Relaxed structures: Pnma SrIn2O4(100) on P63/mmc InGaO3(0001)

1 cell of SrIn2O4(100) on 4 of InGaO3(0001), with [010] along [2-1-10]; the film is strained by +1.4% and −0.1% in the plane and −0.4% along its normal. The learned potential PET-MAD placed the film on the substrate, for up to three pairs of terminations. DFT then relaxed up to 6 Å on each side of the interface, with the rest of the substrate held and the rest of the film rigid, and the same atoms of each slab alone.

The interface (12 Ga, 28 In, 68 O and 8 Sr atoms), relaxed in r2SCAN+rVV10:
116
Lattice="-1.6608 2.8765 0 -9.9645 -5.753 0 0 0 51.2" pbc="T T F"
O -8.7 -3.109 6.599
O -3.718 -0.233 6.599
Ga -9.592 -1.706 7.299
Ga -4.609 1.171 7.299
O -8.26 -4.769 9.081
O -3.278 -1.892 9.081
O -6.685 -1.941 9.163
O -1.703 0.935 9.163
In -5.025 -2.9 10.119
In -0.043 -0.024 10.119
In -8.274 -2.858 10.275
In -3.291 0.018 10.275
O -9.954 -3.828 11.206
O -4.972 -0.952 11.206
O -6.654 -3.84 11.282
O -1.672 -0.963 11.282
Ga -9.965 -3.835 13.2
Ga -6.643 -3.835 13.2
O -8.304 -2.877 13.2
O -4.982 -2.877 13.2
Ga -4.982 -0.959 13.2
Ga -1.661 -0.959 13.2
O -3.321 0 13.2
O 0 0 13.2
O -9.965 -3.835 15.155
O -6.643 -3.835 15.155
O -4.982 -0.959 15.155
O -1.661 -0.959 15.155
In -8.304 -2.877 16.207
In -4.982 -2.877 16.207
In -3.321 0 16.207
In 0 0 16.207
O -8.304 -4.794 17.258
O -6.643 -1.918 17.258
O -3.321 -1.918 17.258
O -1.661 0.959 17.258
Ga -8.304 -4.794 19.213
O -8.304 -2.877 19.213
O -4.982 -2.877 19.213
Ga -6.643 -1.918 19.213
Ga -3.321 -1.918 19.213
O -3.321 0 19.213
O 0 0 19.213
Ga -1.661 0.959 19.213
O -9.95 -1.944 21.164
O -6.617 -1.888 21.172
O -3.387 -1.918 21.17
O -1.634 0.96 21.15
In -8.249 -2.881 22.195
In -5.03 -2.861 22.231
In -3.314 0.045 22.191
In -1.683 2.821 22.222
O -9.873 -3.869 23.198
O -8.279 -0.993 23.339
O -1.753 -0.961 23.258
O -4.992 -0.843 23.331
Ga -10.024 -4.117 25.008
Ga -5.134 -0.723 25.142
O -1.59 2.655 25.138
O -4.971 -2.54 25.521
Sr -8.056 -1.544 26.049
O -8.67 -3.819 26.186
Sr -1.799 -0.638 26.443
O -4.243 -0.125 26.671
O -1.405 1.587 27.646
O -6.193 -2.857 27.996
In -9.296 -4.701 28.089
In -4.298 -1.88 28.082
O -9.13 -2.646 28.749
O -2.573 -0.934 28.989
In -7.366 -1.667 29.438
O -5.476 -0.61 29.503
In -2.293 1.155 29.593
O -10.191 -5.3 30.012
O -7.035 -3.411 30.815
Sr -9.686 -3.059 31.206
Sr -3.895 -1.635 31.284
O -2.916 0.856 31.651
O -6.028 -0.95 32.49
O -9.636 -4.956 32.893
In -6.468 -3.118 32.889
In -1.53 -0.265 32.989
O -8.401 -2.315 33.465
O -3.234 -1.268 33.895
In -10.106 -3.318 34.369
In -5.168 -0.466 34.467
O -1.999 1.373 34.465
O -5.608 -2.632 34.867
O -8.719 -4.437 35.707
Sr -7.748 -1.948 36.071
Sr -1.936 -0.511 36.184
O -4.569 -0.122 36.547
O -1.457 1.683 37.388
In -9.32 -4.78 37.787
O -6.15 -2.941 37.79
In -4.294 -1.878 37.885
O -9.046 -2.705 38.361
O -2.59 -0.875 38.79
In -7.343 -1.702 39.266
O -5.484 -0.642 39.361
In -2.316 1.199 39.366
O -10.174 -5.264 39.719
O -7.094 -3.482 40.599
Sr -9.686 -3.067 40.824
Sr -3.882 -1.627 41.062
O -2.888 0.864 41.477
O -6.126 -1.005 42.19
O -9.642 -4.956 42.559
In -6.484 -3.13 42.737
In -1.595 -0.309 42.954
O -8.47 -2.359 43.22
O -3.33 -1.309 43.59
In -10.126 -3.32 43.855
In -5.276 -0.515 44.146
O -1.866 1.452 44.267
O -5.515 -2.572 44.6

The strained slab of Pnma SrIn2O4(100) alone (16 In, 32 O and 8 Sr atoms), relaxed in r2SCAN+rVV10:
56
Lattice="-1.6608 2.8765 0 -9.9645 -5.753 0 0 0 32" pbc="T T F"
O -8.593 -4.332 6.752
Sr -8.083 -2.12 6.993
Sr -2.027 -0.542 7.269
O -4.457 -0.027 7.476
O -1.554 1.649 8.208
O -6.165 -2.931 8.533
In -9.342 -4.764 8.618
In -4.326 -1.869 8.722
O -9.087 -2.7 9.324
O -2.603 -0.874 9.696
In -7.353 -1.7 10.093
O -5.522 -0.643 10.198
In -2.323 1.206 10.248
O -10.194 -5.257 10.586
O -7.043 -3.439 11.446
Sr -9.693 -3.052 11.815
Sr -3.908 -1.631 11.925
O -2.921 0.866 12.292
O -6.033 -0.941 13.131
O -9.642 -4.946 13.534
In -6.473 -3.108 13.53
In -1.535 -0.255 13.63
O -8.406 -2.305 14.106
O -3.239 -1.258 14.536
In -10.111 -3.309 15.01
In -5.173 -0.456 15.108
O -2.004 1.383 15.106
O -5.614 -2.622 15.508
O -8.725 -4.428 16.348
Sr -7.754 -1.939 16.712
Sr -1.942 -0.501 16.825
O -4.574 -0.112 17.188
O -1.462 1.693 18.029
In -9.325 -4.77 18.428
O -6.156 -2.931 18.431
In -4.299 -1.869 18.526
O -9.052 -2.696 19.002
O -2.595 -0.866 19.431
In -7.348 -1.692 19.907
O -5.49 -0.632 20.003
In -2.322 1.208 20.007
O -10.179 -5.254 20.36
O -7.1 -3.472 21.24
Sr -9.691 -3.057 21.465
Sr -3.887 -1.618 21.703
O -2.894 0.873 22.118
O -6.131 -0.996 22.831
O -9.647 -4.947 23.2
In -6.49 -3.121 23.378
In -1.6 -0.299 23.595
O -8.476 -2.349 23.861
O -3.336 -1.299 24.231
In -10.132 -3.31 24.496
In -5.281 -0.505 24.787
O -1.871 1.462 24.908
O -5.521 -2.563 25.241

The interface (12 Ga, 28 In, 68 O and 8 Sr atoms), relaxed in r2SCAN+rVV10:
116
Lattice="-1.6608 2.8765 0 -9.9645 -5.753 0 0 0 51.84" pbc="T T F"
O -8.7 -3.109 6.578
O -3.718 -0.233 6.578
Ga -9.592 -1.706 7.278
Ga -4.609 1.171 7.278
O -8.26 -4.769 9.06
O -6.685 -1.941 9.142
O -3.278 -1.892 9.06
O -1.703 0.935 9.142
In -5.025 -2.9 10.098
In -0.043 -0.024 10.098
In -8.274 -2.858 10.254
In -3.291 0.018 10.254
O -9.954 -3.828 11.185
O -4.972 -0.952 11.185
O -6.654 -3.84 11.261
O -1.672 -0.963 11.261
Ga -9.965 -3.835 13.178
Ga -6.643 -3.835 13.178
O -8.304 -2.877 13.178
O -4.982 -2.877 13.178
Ga -4.982 -0.959 13.178
Ga -1.661 -0.959 13.178
O -3.321 0 13.178
O 0 0 13.178
O -9.965 -3.835 15.134
O -6.643 -3.835 15.134
O -4.982 -0.959 15.134
O -1.661 -0.959 15.134
In -8.304 -2.877 16.185
In -4.982 -2.877 16.185
In -3.321 0 16.185
In 0 0 16.185
O -8.304 -4.794 17.237
O -6.643 -1.918 17.237
O -3.321 -1.918 17.237
O -1.661 0.959 17.237
Ga -8.304 -4.794 19.192
O -8.304 -2.877 19.192
O -4.982 -2.877 19.192
Ga -6.643 -1.918 19.192
Ga -3.321 -1.918 19.192
O -3.321 0 19.192
O 0 0 19.192
Ga -1.661 0.959 19.192
O -6.603 -1.895 21.092
O -8.358 -4.826 21.163
O -3.306 -1.909 21.168
O -1.655 0.962 21.161
In -5.012 -2.894 22.144
In -8.258 -2.85 22.19
In -3.301 0.012 22.22
In -0.023 -0.013 22.194
O -6.64 -3.834 23.135
O -4.972 -0.953 23.248
O -1.645 -0.95 23.345
O -10.005 -3.859 23.357
Ga -5.302 -1.144 25.059
Ga -9.677 -3.669 25.151
O -4.954 -2.861 25.524
O -8.28 -4.78 25.647
Sr -1.67 -0.965 25.846
O -4.051 -0.421 26.311
O -0.916 1.389 26.51
In -8.903 -5.14 27.682
In -5.727 0.528 27.664
O -7.533 -0.515 27.951
O -8.904 -3.223 28.449
O -2.218 -1.281 28.395
In -7.092 -2.178 29.088
O -5.057 -1.003 29.158
In -2.151 0.676 29.21
O -0.052 -0.03 29.435
O -6.903 -3.984 30.517
Sr -9.46 -3.544 30.846
Sr -5.399 0.716 30.906
O -2.717 0.352 31.26
O -5.856 -1.463 32.125
In -6.296 -3.631 32.524
O -11.126 -2.592 32.527
In -1.358 -0.778 32.624
O -8.229 -2.828 33.099
O -4.723 1.095 33.529
In -9.934 -3.831 34.004
In -4.996 -0.979 34.102
O -1.827 0.86 34.099
O -7.098 -0.268 34.501
O -10.208 -2.074 35.341
Sr -7.577 -2.462 35.706
Sr -3.425 1.853 35.818
O -4.397 -0.635 36.182
O -1.285 1.17 37.023
In -10.809 -2.417 37.422
O -7.639 -0.578 37.425
In -5.783 0.485 37.52
O -8.875 -3.218 37.995
O -2.418 -1.388 38.425
In -7.171 -2.215 38.901
O -5.313 -1.155 38.996
In -2.145 0.686 39
O -0.044 -0.024 39.399
O -6.892 -3.976 40.208
Sr -9.573 -3.611 40.624
Sr -3.612 -2.083 40.672
O -2.737 0.341 41.091
O -5.864 -1.468 41.904
In -7.949 -0.755 42.222
O -11.053 -2.548 42.331
In -2.988 2.109 42.603
O -8.127 -2.775 42.877
O -3.147 -1.815 43.238
In -9.954 -3.831 43.834
In -4.97 -0.95 43.777
O -1.784 0.884 43.851
O -6.961 -0.187 44.521
O -9.97 -1.926 45.007
Sr -7.66 -2.51 45.266

The strained slab of Pnma SrIn2O4(100) alone (16 In, 32 O and 8 Sr atoms), relaxed in r2SCAN+rVV10:
56
Lattice="-1.6608 2.8765 0 -9.9645 -5.753 0 0 0 33.6" pbc="T T F"
Sr -1.827 -1.054 7.302
O -4.147 -0.476 7.549
O -1.145 1.257 8.057
O -5.922 -3.418 8.7
In -4.12 -2.378 8.74
In -9.108 -5.257 8.797
O -8.943 -3.244 9.315
O -2.301 -1.327 9.68
In -7.13 -2.198 9.96
O -5.23 -1.101 10.235
In -2.129 0.69 10.34
O -0.041 -0.021 10.656
O -6.883 -3.971 11.46
Sr -9.417 -3.517 11.893
Sr -5.409 0.712 11.951
O -2.74 0.34 12.349
O -5.847 -1.456 13.162
In -6.287 -3.623 13.561
O -11.116 -2.585 13.564
In -1.349 -0.77 13.661
O -8.22 -2.821 14.136
O -4.714 1.103 14.566
In -9.925 -3.824 15.041
In -4.986 -0.971 15.139
O -1.818 0.867 15.136
O -7.088 -0.261 15.538
O -10.199 -2.067 16.378
Sr -7.567 -2.454 16.742
Sr -3.416 1.86 16.855
O -4.388 -0.628 17.219
O -1.276 1.177 18.059
In -10.799 -2.409 18.458
O -7.63 -0.57 18.462
In -5.773 0.492 18.557
O -8.865 -3.211 19.032
O -2.409 -1.381 19.461
In -7.162 -2.208 19.938
O -5.303 -1.148 20.033
In -2.135 0.693 20.037
O -0.035 -0.017 20.436
O -6.883 -3.969 21.245
Sr -9.563 -3.603 21.661
Sr -3.602 -2.076 21.708
O -2.728 0.348 22.128
O -5.855 -1.46 22.941
In -6.279 -3.624 23.259
O -9.383 -5.417 23.368
In -1.318 -0.76 23.64
O -8.117 -2.768 23.913
O -3.138 -1.808 24.275
In -4.961 -0.943 24.814
In -9.944 -3.823 24.87
O -1.775 0.892 24.888
O -6.952 -0.179 25.557
O -9.961 -1.919 26.044
Sr -7.65 -2.502 26.302

The interface (12 Ga, 28 In, 68 O and 8 Sr atoms), relaxed in r2SCAN+rVV10:
116
Lattice="-1.6608 2.8765 0 -9.9645 -5.753 0 0 0 51.84" pbc="T T F"
O -8.7 -3.109 6.768
O -3.718 -0.233 6.768
Ga -9.592 -1.706 7.469
Ga -4.609 1.171 7.469
O -8.26 -4.769 9.25
O -6.685 -1.941 9.333
O -3.278 -1.892 9.25
O -1.703 0.935 9.333
In -5.025 -2.9 10.288
In -0.043 -0.024 10.288
In -8.274 -2.858 10.445
In -3.291 0.018 10.445
O -9.954 -3.828 11.375
O -4.972 -0.952 11.375
O -6.654 -3.84 11.452
O -1.672 -0.963 11.452
Ga -9.965 -3.835 13.369
Ga -6.643 -3.835 13.369
O -8.304 -2.877 13.369
O -4.982 -2.877 13.369
Ga -4.982 -0.959 13.369
Ga -1.661 -0.959 13.369
O -3.321 0 13.369
O 0 0 13.369
O -9.965 -3.835 15.325
O -6.643 -3.835 15.325
O -4.982 -0.959 15.325
O -1.661 -0.959 15.325
In -8.304 -2.877 16.376
In -4.982 -2.877 16.376
In -3.321 0 16.376
In 0 0 16.376
O -8.304 -4.794 17.428
O -6.643 -1.918 17.428
O -3.321 -1.918 17.428
O -1.661 0.959 17.428
Ga -8.304 -4.794 19.383
O -8.304 -2.877 19.383
O -4.982 -2.877 19.383
Ga -6.643 -1.918 19.383
Ga -3.321 -1.918 19.383
O -3.321 0 19.383
O 0 0 19.383
Ga -1.661 0.959 19.383
O -6.605 -1.904 21.307
O -1.633 0.982 21.317
O -8.349 -4.805 21.353
O -4.997 0.933 21.359
In -8.268 -2.839 22.385
In -6.663 -0.036 22.356
In -3.276 0.016 22.421
In -0.043 -0.009 22.362
O -6.663 -3.824 23.39
O -3.307 1.918 23.424
O -9.949 -3.78 23.507
O -4.933 -0.992 23.493
Ga -10.054 -3.768 25.304
Ga -5.091 -1.279 25.278
O -6.675 -0.253 25.565
O -0.063 0.086 25.661
O -8.764 -2.994 26.443
O -3.661 -0.956 26.486
In -6.578 -3.72 26.879
In -1.634 -0.447 26.997
O -6.419 -1.722 27.755
O -10.038 -5.398 28.29
In -4.721 -0.54 28.316
O -2.974 0.755 28.346
In -9.681 -3.344 28.537
O -7.535 -4.136 28.84
O -4.276 -2.213 29.661
Sr -7.057 -1.924 30.104
Sr -1.271 -0.395 30.263
O -10.207 -3.681 30.643
O -3.381 0.259 31.419
O -6.975 -3.743 31.819
In -3.798 -1.918 31.815
In -8.824 -4.819 31.914
O -5.731 -1.117 32.389
O -0.58 -0.04 32.818
In -7.452 -2.091 33.295
O -9.299 -3.17 33.39
In -2.513 0.76 33.394
O -2.948 -1.414 33.792
O -6.068 -3.207 34.633
Sr -5.089 -0.733 34.998
Sr -9.241 -5.048 35.108
O -1.917 1.108 35.474
O -8.76 -2.854 36.313
In -6.664 -3.556 36.712
O -3.487 -1.731 36.715
In -1.639 -0.653 36.812
O -6.392 -1.481 37.287
O -9.882 -5.432 37.717
In -4.671 -0.506 38.192
In -9.61 -3.356 38.289
O -2.823 0.572 38.287
O -7.514 -4.057 38.689
O -4.395 -2.266 39.529
Sr -7.036 -1.863 39.894
Sr -1.222 -0.424 40.006
O -10.183 -3.683 40.364
O -3.375 0.248 41.238
O -7.003 -3.766 41.614
In -3.802 -1.918 41.581
In -8.837 -4.825 41.722
O -5.744 -1.123 42.116
O -0.61 -0.073 42.481
In -7.468 -2.118 43.095
In -2.517 0.743 43.202
O -9.307 -3.179 43.28
O -3.039 -1.479 43.611
O -5.933 -3.151 44.332
Sr -5.177 -0.797 44.567
Sr -9.559 -5.24 44.848
O -1.76 1.181 45.058

The strained slab of Pnma SrIn2O4(100) alone (16 In, 32 O and 8 Sr atoms), relaxed in r2SCAN+rVV10:
56
Lattice="-1.6608 2.8765 0 -9.9645 -5.753 0 0 0 32" pbc="T T F"
O -8.646 -2.81 6.772
O -3.337 -1.662 7.095
In -6.744 -3.63 7.222
In -1.638 -0.681 7.524
O -6.458 -1.547 7.769
O -9.939 -5.474 8.134
In -4.728 -0.548 8.407
In -9.617 -3.371 8.627
O -2.811 0.559 8.805
O -7.594 -4.12 9.175
O -4.363 -2.256 9.879
Sr -7.008 -1.864 10.299
Sr -1.199 -0.424 10.543
O -10.23 -3.725 10.76
O -3.346 0.253 11.642
O -6.959 -3.75 12
In -3.782 -1.924 11.997
In -8.808 -4.826 12.095
O -5.715 -1.124 12.571
O -0.564 -0.047 13
In -7.436 -2.097 13.477
O -9.283 -3.177 13.572
In -2.497 0.753 13.576
O -2.933 -1.421 13.974
O -6.052 -3.214 14.814
Sr -5.073 -0.74 15.18
Sr -9.225 -5.055 15.289
O -1.901 1.101 15.655
O -8.745 -2.861 16.494
In -6.648 -3.563 16.893
O -3.472 -1.738 16.897
In -1.623 -0.66 16.993
O -6.376 -1.487 17.469
O -9.866 -5.439 17.899
In -4.655 -0.512 18.373
In -9.595 -3.363 18.471
O -2.807 0.565 18.469
O -7.498 -4.064 18.871
O -4.379 -2.273 19.711
Sr -7.02 -1.869 20.075
Sr -1.206 -0.431 20.188
O -10.167 -3.69 20.546
O -3.359 0.241 21.419
O -6.987 -3.773 21.796
In -3.786 -1.925 21.762
In -8.821 -4.832 21.904
O -5.728 -1.129 22.298
O -0.594 -0.08 22.663
In -7.453 -2.125 23.276
In -2.501 0.737 23.383
O -9.291 -3.186 23.462
O -3.023 -1.486 23.792
O -5.918 -3.158 24.514
Sr -5.161 -0.804 24.749
Sr -9.543 -5.247 25.03
O -1.744 1.174 25.24
